Relaxed structures from a DFT study of the aqueous half-reaction [VCl2(H2O)4]⁺ + e⁻ ⇌ [VCl2(H2O)4]

They can include metastable forms and fragments. Learned potentials proposed many of the starting structures.

A dissolved species (2 Cl, 8 H, 4 O and 1 V atoms, quartet), relaxed in B3LYP-D4 in a continuum of water:
15
pbc="F F F"
V -0.016 0.014 -0.136
Cl -1.766 -1.732 -0.222
Cl 1.74 1.753 -0.009
O -1.008 0.89 1.598
O -1.187 1.303 -1.453
O 0.944 -0.814 -1.912
O 1.19 -1.294 1.124
H 1.901 -0.656 -1.967
H -0.427 1.366 2.214
H 0.693 -1.947 1.643
H -2.152 1.214 -1.384
H 0.832 -1.77 -2.043
H 1.776 -0.847 1.757
H -1.008 2.252 -1.355
H -1.513 0.267 2.145

A dissolved species with 12 outer waters (2 Cl, 32 H, 16 O and 1 V atoms, quartet), relaxed in B3LYP-D4 in a continuum of water:
51
pbc="F F F"
V -0.586 0.696 -1.636
Cl -2.784 -0.511 -1.144
Cl 1.626 1.827 -2.198
O -1.025 2.222 -0.163
O -1.6 1.881 -3.146
O -0.215 -0.82 -3.148
O 0.453 -0.511 -0.162
H 0.744 -1.019 -3.314
H -0.216 2.614 0.251
H -0.107 -1.198 0.282
H -2.54 2.085 -2.932
H -0.642 -1.675 -2.984
H 0.933 -0.042 0.57
H -1.166 2.741 -3.357
H -1.59 1.911 0.58
O 1.921 -3.234 3.457
H 1.692 -3.495 2.526
H 2.889 -3.262 3.497
O -4.239 2.053 -2.358
H -4.053 1.242 -1.841
H -4.409 2.736 -1.69
O 0.907 -0.781 3.947
H 1.307 -1.685 3.82
H 1.127 -0.516 4.853
O -1.174 -2.422 0.925
H -1.894 -2.193 0.309
H -1.428 -2.011 1.795
O 1.171 -3.923 0.921
H 1.726 -3.42 0.287
H 0.296 -3.479 0.87
O 1.876 0.622 1.852
H 1.555 0.172 2.678
H 2.806 0.362 1.761
O -2.713 0.975 1.642
H -3.516 1.447 1.911
H -2.976 0.435 0.864
O -0.034 4.093 -3.644
H 0.674 3.584 -3.195
H -0.214 4.841 -3.054
O 2.471 -1.071 -3.42
H 2.632 -1.54 -2.569
H 2.547 -0.127 -3.179
O -1.751 -1.126 3.229
H -2.073 -0.307 2.794
H -0.839 -0.925 3.542
O 2.538 -2.172 -0.864
H 1.825 -1.525 -0.636
H 3.324 -1.852 -0.394
O 1.398 3.107 0.748
H 1.738 2.899 -0.145
H 1.606 2.294 1.264

A dissolved species with 12 outer waters (2 Cl, 32 H, 16 O and 1 V atoms, quartet), relaxed in B3LYP-D4 in a continuum of water:
51
pbc="F F F"
V 0.55 -0.596 -0.899
Cl -1.163 -2.416 -0.391
Cl 2.106 1.358 -1.394
O -0.768 0.789 0.102
O -0.416 -0.185 -2.8
O 1.771 -2.07 -1.918
O 1.672 -0.99 0.922
H 2.659 -1.715 -2.162
H -0.487 1.726 0.221
H 1.356 -1.722 1.497
H -1.384 -0.402 -2.839
H 1.974 -2.849 -1.344
H 1.83 -0.18 1.476
H -0.336 0.736 -3.094
H -1.175 0.47 0.947
O 2.366 1.402 1.895
H 2.441 1.649 0.953
H 1.631 1.964 2.239
O -3.031 -0.904 -2.586
H -3.275 -0.103 -2.062
H -2.765 -1.553 -1.907
O -2.28 3.905 -1.522
H -2.851 4.605 -1.169
H -2.761 3.061 -1.345
O 0.752 -3.38 1.88
H -0.06 -3.286 1.338
H 0.466 -3.719 2.742
O -2.132 -0.479 2.052
H -2.04 -1.256 1.466
H -3.03 -0.127 1.864
O 4.255 -1.89 0.387
H 3.389 -1.491 0.642
H 4.857 -1.713 1.125
O 2.576 -4.09 -0.186
H 1.966 -4.002 0.576
H 3.334 -3.522 0.063
O 4.268 -0.876 -2.195
H 4.454 -1.199 -1.284
H 3.821 -0.02 -2.046
O -3.24 1.36 -1.02
H -3.823 1.209 -0.243
H -2.343 1.127 -0.682
O -0.035 3.441 -0.034
H 0.685 3.166 -0.632
H -0.806 3.686 -0.606
O 0.267 3.038 2.684
H -0.483 2.491 2.964
H 0.069 3.274 1.749
O -4.594 0.709 1.35
H -5.371 0.13 1.295
H -4.866 1.437 1.932
